Relaxed structures: amorphous SiO2/HfO2 with an oxide layer of 75% Pa and 25% Ta

Each slab has the added oxide between SiO2 below and HfO2 above. Learned potentials melted, quenched and relaxed it. DFT then relaxed only its middle, for up to 12 steps.

A slab (Hf24O116Pa6Si24Ta2), relaxed in r2SCAN:
172
Lattice="10.5 0 0 0 10.5 0 0 0 30" pbc="T T F"
O 8.882 0.385 5.109
O 0.942 1.291 5.202
O 3.593 0.827 5.336
O 0.524 9.231 5.331
O 6.196 0.616 5.421
O 0.556 6.672 5.563
Si 10.387 0.167 5.689
O 2.601 3.229 5.844
Si 2.325 1.642 5.945
O 7.774 2.646 5.902
Si 7.65 1.052 5.954
O 9.667 4.363 6.06
O 2.803 8.039 6.067
Si 1.197 8.036 6.184
Si 4.857 0.524 6.319
O 7.023 5.058 6.324
O 5.389 7.23 6.251
Si 0.125 5.529 6.629
Si 8.195 3.984 6.681
O 4.294 5.002 6.655
Si 5.708 5.776 6.912
Si 4.173 8.086 6.928
O 4.696 9.592 7.021
Si 2.924 4.26 7.059
O 10.269 0.291 7.299
O 1.544 5.079 7.289
O 7.701 0.554 7.506
O 2.305 1.253 7.548
O 4.858 1.587 7.577
O 9.619 6.216 7.723
O 0.794 8.129 7.781
O 8.791 8.791 8.203
Si 8.999 10.402 8.209
O 8.339 3.732 8.277
O 3.883 7.493 8.422
Si 3.509 1.893 8.454
O 3.242 3.494 8.464
O 5.988 5.991 8.5
Si 9.894 7.629 8.46
Si 4.971 6.802 9.463
O 9.27 0.504 9.628
O 3.368 1.333 9.917
Si 8.106 3.484 9.906
O 10.063 7.771 10.101
O 6.67 4.178 10.302
O 5.783 7.87 10.37
O 9.521 4.034 10.554
O 4.471 5.671 10.565
O 6.727 10.296 10.561
O 7.854 2.081 10.722
Si 8.191 0.477 10.868
O 1.512 2.917 11.043
O 2.087 6.926 10.998
O 4.059 9.61 11.03
Si 2.951 2.181 11.235
Si 5.333 4.384 11.198
Si 5.632 9.274 11.162
O 1.241 9.608 11.241
O 4.213 3.203 11.369
Si 10.327 8.781 11.368
Si 0.127 3.543 11.656
O 9.084 9.828 11.671
Si 2.7 9.886 11.921
O 2.79 0.979 12.326
O 9.863 2.419 12.584
Pa 2.776 6.501 12.636
O 0.616 4.721 12.655
O 5.761 4.778 12.688
O 10.346 7.918 12.771
O 5.993 9.182 12.784
O 7.566 0.831 13.073
O 2.896 8.794 13.122
O 3.086 4.486 13.77
Si 7.093 9.932 13.793
Ta 8.592 2.273 14.021
O 4.397 6.756 14.062
O 8.28 8.909 14.13
Si 9.544 7.903 14.189
O 7.361 3.568 14.638
Hf 1.19 4.425 14.588
O 9.07 6.436 14.647
O 1.525 6.45 14.591
Pa 5.114 4.53 14.724
O 4.818 2.472 14.871
O 9.803 3.611 14.932
O 3.298 0.133 15.024
Pa 4.381 8.864 15.017
O 6.258 10.165 15.145
O 9.128 1.161 15.361
O 1.687 2.668 15.502
O 10.424 8.483 15.472
Hf 8.492 5.035 15.973
O 6.551 5.565 16.143
O 2.718 8.038 16.209
Pa 3.572 1.7 16.4
O 0.446 5.167 16.456
Ta 1.093 6.998 16.485
O 5.327 7.815 16.532
O 3.998 4.122 16.6
Pa 10.465 2.37 16.95
O 0.52 0.454 17.111
Hf 9.592 9.529 17.225
O 4.454 10.092 17.244
O 8.734 3.54 17.395
O 7.768 8.627 17.648
O 8.488 6.005 17.816
O 10.363 7.727 17.799
O 8.45 0.724 17.913
O 5.095 2.063 17.947
O 2.147 2.478 18.035
Hf 6.525 6.709 17.984
O 2.107 6.508 18.078
Hf 3.691 8.067 18.125
Pa 6.333 10.286 18.199
O 4.617 6.125 18.353
O 2.182 9.377 18.429
Hf 4.638 4.095 18.5
O 6.522 4.537 18.789
O 5.578 8.478 18.989
O 10.247 2.754 19.252
O 9.845 9.548 19.347
Hf 8.51 4.368 19.388
Hf 9.365 7.454 19.7
O 10.306 5.565 19.758
Hf 9.099 1.005 19.916
O 3.071 4.308 19.941
Hf 1.812 2.373 20.005
Hf 1.776 6.153 20.039
O 3.108 0.881 20.122
O 7.612 6.394 20.104
O 3.169 7.765 20.134
O 7.258 10.276 20.105
O 7.761 2.595 20.212
Hf 1.515 9.592 20.187
O 0.572 0.864 20.6
O 0.666 7.762 20.607
O 5.102 2.692 21.278
O 5.095 6.141 21.386
O 5.074 9.671 21.435
O 8.602 8.041 21.722
O 8.515 4.483 21.754
Hf 4.146 0.915 21.906
O 8.565 0.851 21.87
O 2.622 2.733 21.92
O 2.617 6.029 21.923
Hf 4.18 7.921 21.933
Hf 4.161 4.413 21.965
O 2.641 9.62 21.953
Hf 7.046 2.675 22.182
Hf 7.045 6.178 22.182
Hf 7.046 9.676 22.185
O 6.156 0.926 22.807
O 0.131 2.666 22.838
O 6.157 4.426 22.8
O 0.13 6.171 22.841
O 6.155 7.926 22.809
O 0.13 9.67 22.85
Hf 9.569 4.424 23.542
Hf 9.568 0.924 23.555
Hf 9.568 7.924 23.55
O 3.208 0.922 23.728
O 3.21 4.426 23.727
O 3.212 7.924 23.738
Hf 1.881 2.671 23.775
Hf 1.882 6.172 23.777
Hf 1.883 9.67 23.78
O 8.354 2.674 23.901
O 8.351 6.168 23.897
O 8.351 9.67 23.908
O 0.842 0.924 24.624
O 0.843 4.419 24.614
O 0.841 7.918 24.622

A slab (Hf24O116Pa6Si24Ta2), relaxed in r2SCAN:
172
Lattice="10.5 0 0 0 10.5 0 0 0 30" pbc="T T F"
O 8.595 2.858 5.38
O 10.207 0.818 5.644
O 0.786 3.398 5.556
O 5.875 2.416 5.701
O 2.65 5.409 5.719
O 3.262 2.797 5.855
O 3.583 8.041 5.928
O 1.741 9.798 5.92
Si 10.053 2.413 5.982
O 4.184 0.282 6.14
Si 7.246 3.088 6.281
Si 2.167 3.931 6.26
O 9.866 8.601 6.339
Si 4.482 1.883 6.386
O 5.073 6.066 6.492
Si 3.532 6.531 6.532
O 7.477 7.368 6.53
Si 3.209 9.513 6.516
Si 0.245 10.005 6.455
O 7.181 4.684 6.564
Si 6.567 6.095 7.067
Si 8.673 8.107 7.363
O 10.048 2.59 7.592
O 7.49 2.323 7.69
O 2.063 4.099 7.894
O 4.572 2.184 7.975
O 0.291 10.341 8.045
O 2.935 6.519 8.053
O 3.147 9.309 8.118
O 8.343 9.506 8.157
Si 8.811 2.454 8.612
O 8.938 7.068 8.632
O 6.499 6.269 8.688
Si 2.335 5.307 8.965
Si 9.527 10.202 9.054
O 9.011 1.165 9.505
Si 4.366 1.615 9.524
O 8.616 3.717 9.55
O 1.027 6.002 9.659
Si 7.707 6.838 9.684
Si 2.953 9.447 9.689
O 3.076 0.595 9.793
O 1.556 8.687 10.043
O 3.316 4.925 10.136
O 5.508 0.732 10.358
O 4.403 2.94 10.39
O 9.719 9.618 10.533
O 4.031 8.593 10.598
Si 1.142 7.245 10.715
O 7.643 8.139 10.672
O 8.185 5.81 10.804
Si 7.959 4.251 10.891
Si 4.636 4.454 11.068
O 6.379 4.089 11.227
O 4.953 6.102 11.344
O 10.229 7.361 11.493
Si 9.048 8.493 11.466
Si 3.918 7.311 11.631
O 2.347 6.896 11.739
Si 5.278 0.851 11.975
O 8.712 3.663 12.203
O 3.76 1.373 12.407
O 6.346 1.854 12.661
O 1.82 3.449 12.676
O 4.347 3.941 12.718
O 5.52 9.959 12.741
O 8.762 8.893 13.014
Si 3.244 2.767 13.075
O 4.256 7.763 13.153
O 0.565 1.262 13.272
Pa 10.459 3.208 13.689
Pa 6.798 3.575 13.681
Si 4.727 9.143 13.873
O 6.201 5.601 14.14
O 0.701 8.799 14.122
O 8.505 2.253 14.389
Si 9.603 8.803 14.413
O 3.527 9.968 14.546
O 8.867 4.78 14.63
O 3.088 2.356 14.682
Pa 1.507 0.153 14.832
O 5.694 8.507 15.011
O 5.804 2.797 15.333
O 0.847 4.94 15.258
O 9.123 7.527 15.312
O 9.534 10.194 15.302
Ta 5.294 6.668 15.372
O 0.219 2.242 15.629
O 3.371 7.029 15.638
O 4.253 4.824 16.005
Pa 9.447 5.709 16.304
Pa 8.841 1.513 16.357
Hf 4.111 2.885 16.376
Ta 2.353 5.614 16.369
O 7.138 0.289 16.605
O 1.505 0.006 16.813
O 6.432 6.665 16.786
O 8.158 3.528 16.902
O 0.864 6.815 16.911
O 2.29 3.689 17.033
O 5.167 2.23 18.164
O 2.841 5.809 18.273
O 8.107 5.516 18.386
O 10.443 1.724 18.499
O 0.149 5.048 18.539
O 7.84 8.655 18.502
O 2.589 1.669 18.604
O 7.804 1.7 18.602
Hf 6.899 3.648 18.587
O 5.268 8.655 18.596
O 2.57 8.752 18.626
Pa 6.558 10.405 18.565
O 5.528 5.176 18.725
O 0.056 8.793 18.72
Hf 1.315 3.298 18.799
Hf 6.637 6.988 18.869
Hf 1.373 7.16 18.93
Hf 1.43 10.445 18.888
Hf 4.011 1.869 20.087
O 2.819 3.658 20.121
Hf 4.043 5.309 20.101
Hf 9.307 5.27 20.112
Hf 9.166 8.728 20.139
Hf 9.212 1.712 20.166
O 8.107 3.588 20.182
Hf 3.92 8.736 20.152
O 8.075 10.453 20.295
O 2.879 0.014 20.398
O 5.371 0.156 20.411
O 8.08 6.969 20.396
O 2.828 6.994 20.453
O 0.116 0.097 20.573
O 0.118 3.425 20.57
O 5.351 3.432 20.574
O 0.117 6.942 20.551
O 5.371 7.015 20.559
O 4.227 1.759 22.236
O 9.478 1.765 22.23
O 4.223 5.263 22.234
O 9.472 5.265 22.231
O 4.226 8.763 22.237
O 9.475 8.757 22.234
O 1.503 1.758 22.432
O 6.755 1.759 22.423
O 1.501 5.259 22.437
O 6.751 5.259 22.424
O 1.503 8.753 22.435
O 6.752 8.76 22.425
Hf 0.39 0.007 22.717
Hf 5.636 0.01 22.718
Hf 0.388 3.509 22.718
Hf 5.637 3.509 22.715
Hf 0.387 7.006 22.724
Hf 5.636 7.009 22.714
Hf 2.974 1.757 23.822
Hf 8.224 1.759 23.814
Hf 2.975 5.257 23.823
Hf 8.221 5.258 23.815
Hf 2.974 8.756 23.824
Hf 8.222 8.758 23.816
O 1.825 0.005 24.247
O 4.268 0.011 24.194
O 7.075 0.01 24.242
O 9.516 0.012 24.184
O 1.826 3.507 24.248
O 4.267 3.508 24.188
O 7.074 3.509 24.241
O 9.515 3.511 24.186
O 4.27 7.009 24.191
O 7.075 7.01 24.239
O 9.516 7.008 24.195
O 1.827 7.006 24.255

A slab (Hf24O116Pa6Si24Ta2), relaxed in r2SCAN:
172
Lattice="10.5 0 0 0 10.5 0 0 0 30" pbc="T T F"
O 2.804 2.815 5.413
O 8.186 3.61 5.394
O 4.209 0.537 5.624
O 5.684 2.677 5.56
O 0.268 4.088 5.734
O 9.304 6.249 5.651
O 7.726 0.898 5.778
O 0.856 7.983 5.835
Si 4.201 2.12 5.986
Si 7.235 2.443 6.069
Si 9.264 4.665 6.067
O 3.549 8.567 6.144
O 8.827 8.846 6.077
O 6.186 9.282 6.056
Si 1.425 3.113 6.305
Si 9.853 7.605 6.387
Si 4.667 9.713 6.445
Si 7.643 9.903 6.47
O 0.707 1.694 6.698
Si 2.077 8.446 6.819
O 1.689 9.894 7.424
O 4.124 2.274 7.592
O 8.797 4.752 7.622
O 7.365 2.613 7.691
O 1.978 3.761 7.69
Si 0.971 0.713 7.981
O 10.065 7.369 8.013
O 4.688 10.034 8.033
O 2.145 7.383 8.052
O 7.71 10.076 8.08
Si 2.926 2.761 8.559
Si 7.881 3.848 8.609
O 10.11 0.345 8.744
O 1.993 1.491 8.989
O 6.772 5.038 9.039
Si 0.854 7.152 9.016
Si 5.415 9.27 9.296
Si 8.634 0.109 9.384
O 5.968 7.77 9.39
O 3.66 3.539 9.708
O 0.969 5.65 9.663
O 8.798 3.532 9.888
Si 6.865 6.351 10.016
O 7.951 1.282 10.246
O 8.379 6.886 10.186
O 0.363 8.09 10.246
O 8.612 9.403 10.426
O 5.243 10.17 10.572
Si 9.326 8.038 10.85
Si 8.436 2.581 11.193
Si 1.558 5.452 11.184
O 2.711 6.609 11.212
Si 3.476 3.193 11.28
O 2.936 9.354 11.258
O 3.451 1.571 11.351
O 6.331 5.905 11.455
Si 3.969 0.065 11.644
O 2.063 3.953 11.603
O 7.208 3.371 11.921
O 4.675 3.966 11.936
Si 2.879 7.945 12.144
O 9.624 2.204 12.188
O 0.443 5.79 12.298
Si 6.127 4.528 12.359
O 9.462 7.904 12.444
O 4.293 7.784 12.859
O 1.559 8.043 13.087
Si 0.202 7.149 13.191
O 4.44 10.492 13.153
O 5.995 4.897 13.902
O 7.2 9.575 13.93
O 4.09 2.584 14.054
O 1.876 1.079 14.193
Pa 0.053 2.062 14.29
Pa 5.401 8.74 14.481
O 9.715 4.072 14.666
O 10.38 6.726 14.696
Ta 3.704 0.942 15.021
O 10.088 10.476 14.976
O 8.453 1.957 15.053
O 2.445 5.966 15.06
O 1.626 3.567 15.168
Pa 4.236 4.268 15.252
O 5.573 0.528 15.447
O 3.481 9.408 15.467
Hf 7.726 0.081 15.631
Ta 0.64 5.131 15.594
O 4.684 7.079 15.704
O 5.954 3.252 16.116
O 6.551 8.875 16.327
Pa 7.986 3.672 16.515
O 7.649 5.675 16.453
Si 10.438 10.066 16.545
O 3.589 1.968 16.556
Pa 2.881 7.374 16.677
O 8.986 9.306 16.778
O 10.071 4.442 17.058
O 4.158 5.007 17.094
O 0.989 8.979 17.144
O 0.128 1.083 17.185
O 7.365 1.293 17.301
O 1.257 6.143 17.254
Hf 7.597 7.553 17.388
Pa 5.422 1.706 18.082
O 6.557 3.713 18.528
O 9.215 6.806 18.512
O 4.301 0.069 18.704
O 6.355 6.702 18.702
O 3.636 6.885 18.7
O 9.005 3.251 18.797
O 4.105 3.249 19.01
O 7.79 8.769 18.997
Hf 10.283 5.1 19.055
Hf 5.053 5.169 19.095
Hf 10.419 1.721 19.186
Hf 10.349 8.43 19.206
O 9.723 10.353 19.348
O 1.085 3.628 19.481
O 1.715 8.91 19.844
O 1.694 1.291 20.04
O 6.741 1.423 19.98
O 0.837 6.571 19.951
Hf 3.146 10.328 20.341
Hf 7.699 3.386 20.392
Hf 7.854 10.226 20.441
Hf 2.768 3.1 20.456
Hf 2.686 7.092 20.46
Hf 7.497 7.114 20.5
O 3.643 5.14 20.74
O 6.455 5.101 20.666
O 9.118 4.991 20.756
O 9.182 1.743 20.905
O 9.297 8.381 20.949
O 4.018 1.577 21.002
O 3.952 8.581 20.982
O 6.643 8.702 21.133
O 2.776 3.33 22.562
O 8.026 3.338 22.565
O 2.781 6.836 22.561
O 8.029 6.835 22.566
O 2.779 10.342 22.565
O 8.03 10.335 22.566
O 0.054 3.336 22.761
O 5.304 3.334 22.759
O 0.057 6.834 22.755
O 5.307 6.837 22.762
O 0.056 10.335 22.763
O 5.309 10.336 22.756
Hf 4.19 1.584 23.049
Hf 9.442 1.585 23.049
Hf 4.194 5.085 23.045
Hf 9.44 5.085 23.049
Hf 4.194 8.587 23.047
Hf 9.443 8.584 23.049
Hf 1.528 3.334 24.148
Hf 6.775 3.334 24.149
Hf 1.529 6.833 24.144
Hf 6.778 10.335 24.149
Hf 6.779 6.834 24.152
Hf 1.528 10.335 24.151
O 2.821 1.587 24.525
O 8.07 1.587 24.52
O 2.823 5.084 24.515
O 8.072 5.087 24.524
O 2.823 8.587 24.517
O 8.073 8.585 24.522
O 0.38 1.586 24.576
O 5.628 1.584 24.575
O 0.381 5.088 24.574
O 5.63 5.085 24.574
O 0.382 8.582 24.575
O 5.631 8.588 24.577

A slab (Hf24O116Pa6Si24Ta2), relaxed in r2SCAN:
172
Lattice="10.5 0 0 0 10.5 0 0 0 30" pbc="T T F"
O 7.322 1.73 5.331
O 6.641 9.567 5.411
O 9.236 10.458 5.44
O 7.77 4.581 5.649
O 7.495 7.1 5.597
O 0.609 8.67 5.556
O 1.306 0.767 5.8
Si 7.697 0.242 5.883
O 10.034 6.24 5.862
O 4.83 7.526 5.999
O 2.22 6.694 6.056
Si 6.352 8.117 6.143
Si 0.179 10.134 6.094
Si 7.357 3.101 6.238
Si 8.454 5.959 6.239
O 3.028 2.708 6.27
O 4.219 4.967 6.359
Si 0.727 7.261 6.357
Si 3.73 6.478 6.623
O 5.844 3.1 6.855
Si 1.938 1.7 6.972
Si 4.263 3.494 7.026
O 8.655 2.882 7.166
O 7.672 0.173 7.518
O 6.643 8.289 7.726
O 0.143 10.117 7.725
O 0.671 2.4 7.772
O 8.443 6.073 7.872
O 0.541 7.594 7.957
O 2.887 0.908 8.058
O 3.634 6.554 8.221
Si 9.725 2.888 8.354
Si 7.491 9.409 8.526
O 3.903 3.24 8.618
Si 0.024 8.908 8.805
O 10.012 4.357 8.988
O 8.924 8.819 9.054
Si 8.591 5.206 9.239
Si 3.538 1.811 9.292
O 9.188 1.894 9.522
O 4.917 1.066 9.59
O 7.569 3.932 9.579
Si 4.092 6.778 9.732
O 6.757 9.817 9.895
O 5.672 6.575 10.01
O 3.557 8.283 10.058
O 0.914 9.069 10.114
Si 8.146 2.689 10.486
O 8.243 6.182 10.497
Si 5.995 0.519 10.623
O 2.735 2.083 10.684
O 3.293 5.774 10.732
Si 2.263 8.726 10.931
O 7.024 1.701 11.044
Si 6.76 6.362 11.216
O 9.032 3.289 11.697
O 2.69 10.032 11.719
O 5.279 0.023 11.966
O 1.983 7.602 12.046
O 6.376 5.07 12.153
Si 2.754 6.186 12.203
O 6.724 7.663 12.188
Si 2.613 2.404 12.292
O 0.996 2.526 12.615
O 3.581 3.651 12.684
O 1.557 5.232 12.694
Si 3.869 10.373 12.77
Si 9.965 2.935 12.957
O 3.241 1.268 13.297
O 3.947 6.236 13.31
O 5.9 2.427 13.662
O 9.992 4.35 13.83
Pa 5.174 4.511 13.843
O 9.154 1.868 13.855
O 4.257 9.264 13.864
Pa 6.25 8.39 14.139
O 7.125 10.372 14.133
Si 0.973 5.012 14.159
Ta 7.354 1.669 14.518
O 6.314 6.235 14.726
O 8.276 7.767 14.654
O 0.597 6.422 14.88
O 7.423 3.875 15.074
O 1.801 4.018 15.11
Pa 8.515 5.848 15.315
O 4.902 4.285 16.321
O 5.743 8.889 16.308
O 6.997 1.656 16.353
O 2.552 9.272 16.407
O 3.772 6.897 16.632
O 0.186 1.726 16.655
O 9.855 4.404 16.669
Pa 1.215 7.395 16.782
Hf 1.196 3.404 16.927
Hf 6.684 3.542 17.001
O 9.486 6.864 16.964
O 2.798 1.822 17.101
Hf 1.429 0.314 17.222
O 0.072 9.188 17.249
O 7.515 5.377 17.297
O 1.741 5.462 17.42
Pa 4.341 8.875 17.701
Pa 3.898 5.439 18.097
Hf 9.287 5.354 18.444
O 8.111 3.186 18.634
O 2.551 7.695 18.601
O 5.384 0.334 18.716
O 5.436 3.496 18.747
O 2.752 3.613 18.659
O 5.23 7.09 18.817
O 2.856 10.462 18.779
Hf 3.896 1.844 18.928
O 0.122 3.561 18.949
O 0.319 0.473 19.037
O 0.103 7.08 19.022
Hf 9.588 8.969 19.041
O 8.341 0.189 19.246
O 7.953 8.015 19.392
Ta 9.355 1.905 19.499
O 7.889 5.386 20.037
O 2.783 5.534 20.218
Hf 6.563 0.281 20.363
Hf 6.713 3.727 20.407
Hf 1.563 3.837 20.447
Hf 6.539 7.066 20.388
O 2.661 1.902 20.518
Hf 1.619 7.169 20.453
Hf 1.742 0.004 20.566
O 5.396 1.919 20.829
O 7.977 2.03 20.824
O 0.092 9.03 20.816
O 5.5 5.323 20.926
O 2.674 8.852 20.924
O 5.781 8.975 20.873
O 0.083 2.066 20.961
O 0.32 5.39 20.958
O 1.36 0.185 22.571
O 6.609 0.185 22.56
O 1.359 3.683 22.567
O 6.607 3.688 22.56
O 1.36 7.189 22.566
O 6.608 7.185 22.558
O 4.081 0.189 22.753
O 9.334 0.186 22.76
O 4.078 3.686 22.752
O 9.333 3.687 22.76
O 4.082 7.187 22.76
O 9.331 7.189 22.755
Hf 5.198 1.938 23.04
Hf 5.195 5.436 23.042
Hf 10.445 5.439 23.046
Hf 5.198 8.938 23.04
Hf 10.45 1.937 23.052
Hf 10.45 8.937 23.051
Hf 7.862 0.185 24.146
Hf 2.611 3.685 24.15
Hf 7.859 3.686 24.146
Hf 7.859 7.186 24.145
Hf 2.616 0.186 24.151
Hf 2.611 7.186 24.151
O 1.317 1.938 24.528
O 6.565 1.939 24.513
O 1.314 5.441 24.518
O 6.561 5.437 24.517
O 1.32 8.935 24.526
O 6.566 8.937 24.514
O 3.761 1.937 24.569
O 9.006 1.936 24.573
O 3.756 5.432 24.57
O 9.004 5.439 24.57
O 3.762 8.939 24.569
O 9.008 8.934 24.573

A slab (Hf24O116Pa6Si24Ta2), relaxed in r2SCAN:
172
Lattice="10.5 0 0 0 10.5 0 0 0 30" pbc="T T F"
O 9.89 1.242 5.323
O 2.17 0.05 5.363
O 4.675 0.869 5.389
O 7.197 1.579 5.566
O 4.207 8.718 5.725
O 5.341 3.475 5.844
Si 0.76 0.581 6.016
Si 3.661 10.243 5.993
Si 5.706 1.906 6.108
O 4.379 6.017 6.103
O 2.787 3.875 6.205
Si 8.631 1.666 6.316
Si 4.265 4.461 6.558
Si 4.683 7.5 6.715
O 0.191 9.733 6.723
O 1.183 1.843 6.941
O 8.65 3.185 6.905
O 0.354 4.46 6.873
O 6.298 7.531 6.977
Si 1.56 3.396 7.152
O 8.454 5.859 7.28
Si 9.352 4.511 7.509
O 8.646 0.603 7.558
O 3.704 10.429 7.618
O 5.608 1.663 7.725
Si 7.62 7.162 7.864
O 8.622 8.437 7.861
Si 9.533 9.768 7.865
O 3.813 7.754 8.071
O 4.452 4.374 8.182
Si 4.726 0.668 8.648
O 2.054 3.38 8.698
O 9.582 4.357 9.105
Si 3.599 3.353 9.169
O 10.31 9.939 9.288
O 5.647 10.001 9.307
O 6.936 7.404 9.365
O 3.991 1.801 9.543
Si 3.29 7.853 9.604
O 2.337 9.165 9.755
O 2.469 6.539 10.131
Si 6.059 8.598 10.112
Si 0.928 9.656 10.426
O 4.617 7.965 10.522
O 3.676 4.113 10.552
Si 9.815 4.287 10.717
O 0.924 4.506 10.978
O 9.216 2.877 11.225
O 1.144 0.422 11.445
Si 1.955 5.658 11.383
O 0.456 8.46 11.376
O 6.866 9.09 11.405
O 9.172 5.462 11.622
Si 3.945 3.733 12.089
O 7.999 0.75 12.315
O 5.477 3.925 12.419
O 3.061 5.088 12.545
Si 8.786 2.141 12.627
O 3.334 2.37 12.597
O 1.441 6.641 12.598
Si 6.832 10.17 12.618
O 5.367 0.444 12.664
Si 0.776 0.583 13.04
Si 0.492 8.13 12.986
Si 8.933 5.995 13.158
O 10.233 1.777 13.309
O 7.326 6.059 13.327
O 9.57 7.458 13.324
O 7.859 3.053 13.566
O 4.519 7.483 13.556
O 0.069 9.7 13.569
Ta 4.029 1.001 13.899
O 2.082 0.652 14.022
O 6.955 9.375 14.02
Ta 2.966 6.522 14.105
O 1.72 8.153 14.236
Pa 6.335 4.444 14.278
O 9.557 5.119 14.38
O 4.278 5.101 14.889
O 4.744 2.326 14.995
O 4.323 10.07 15.101
O 1.866 5.51 15.327
Pa 5.616 8.256 15.263
O 6.518 6.226 15.874
O 3.619 7.332 15.961
O 10.428 7.502 16.144
Pa 0.725 9.269 16.073
O 6.794 3.62 16.196
Hf 10.449 5.266 16.168
O 9.602 10.474 16.204
O 0.452 3.356 16.649
O 6.438 0.962 16.802
Hf 3.306 5.555 16.943
O 6.606 8.522 17.077
Pa 5.065 2.48 17.237
O 2.929 3.273 17.191
O 8.903 5.28 17.388
Hf 6.996 5.264 17.515
Pa 8.379 1.139 17.635
Si 1.462 2.67 17.704
O 4.971 4.655 17.658
O 1.534 1.029 17.802
O 1.439 5.772 17.832
O 1.279 8.778 18.144
O 9.448 2.587 18.536
O 6.845 2.846 18.517
O 3.659 6.796 18.718
O 4.837 9.88 18.802
O 9.802 10.428 18.92
Hf 6.396 8.664 19.023
O 7.393 10.362 19.145
O 1.368 3.161 19.33
O 6.556 6.466 19.259
O 9.888 6.808 19.324
O 4.479 2.849 19.495
Pa 1.429 7.046 19.506
Hf 1.222 10.389 19.645
O 2.569 8.906 20.308
Hf 9.762 3.081 20.437
O 8.062 4.367 20.41
Hf 4.628 6.33 20.415
O 2.706 1.078 20.501
Hf 6.487 2.901 20.466
Hf 2.965 3.185 20.626
O 2.882 5.229 20.612
Hf 8.608 6.319 20.65
O 7.909 8.289 20.598
Hf 8.842 10.131 20.649
Hf 4.155 10.172 20.586
O 8.14 1.708 20.751
O 5.223 8.274 20.943
O 0.127 8.838 20.886
O 0.135 1.219 21.029
O 5.495 1.211 21.139
O 5.542 4.698 21.106
O 0.004 4.916 21.087
O 4.125 3.08 22.679
O 9.376 3.074 22.675
O 4.118 6.59 22.683
O 9.37 6.584 22.676
O 4.116 10.087 22.68
O 9.366 10.085 22.674
O 1.403 3.082 22.867
O 6.652 3.082 22.867
O 1.396 6.584 22.874
O 6.644 6.585 22.877
O 1.394 10.085 22.874
O 6.644 10.083 22.876
Hf 0.281 1.334 23.16
Hf 5.531 1.334 23.163
Hf 0.287 4.83 23.158
Hf 5.536 4.831 23.164
Hf 0.281 8.335 23.16
Hf 5.529 8.335 23.168
Hf 2.869 3.082 24.262
Hf 8.12 3.079 24.258
Hf 2.867 6.584 24.265
Hf 8.119 6.582 24.261
Hf 2.864 10.085 24.264
Hf 8.117 10.083 24.26
O 4.16 1.335 24.637
O 9.41 1.329 24.633
O 4.163 4.833 24.633
O 9.414 4.828 24.627
O 4.158 8.339 24.64
O 9.41 8.334 24.631
O 1.717 1.337 24.689
O 6.969 1.335 24.688
O 1.723 4.831 24.688
O 6.975 4.83 24.688
O 1.717 8.335 24.688
O 6.97 8.333 24.691
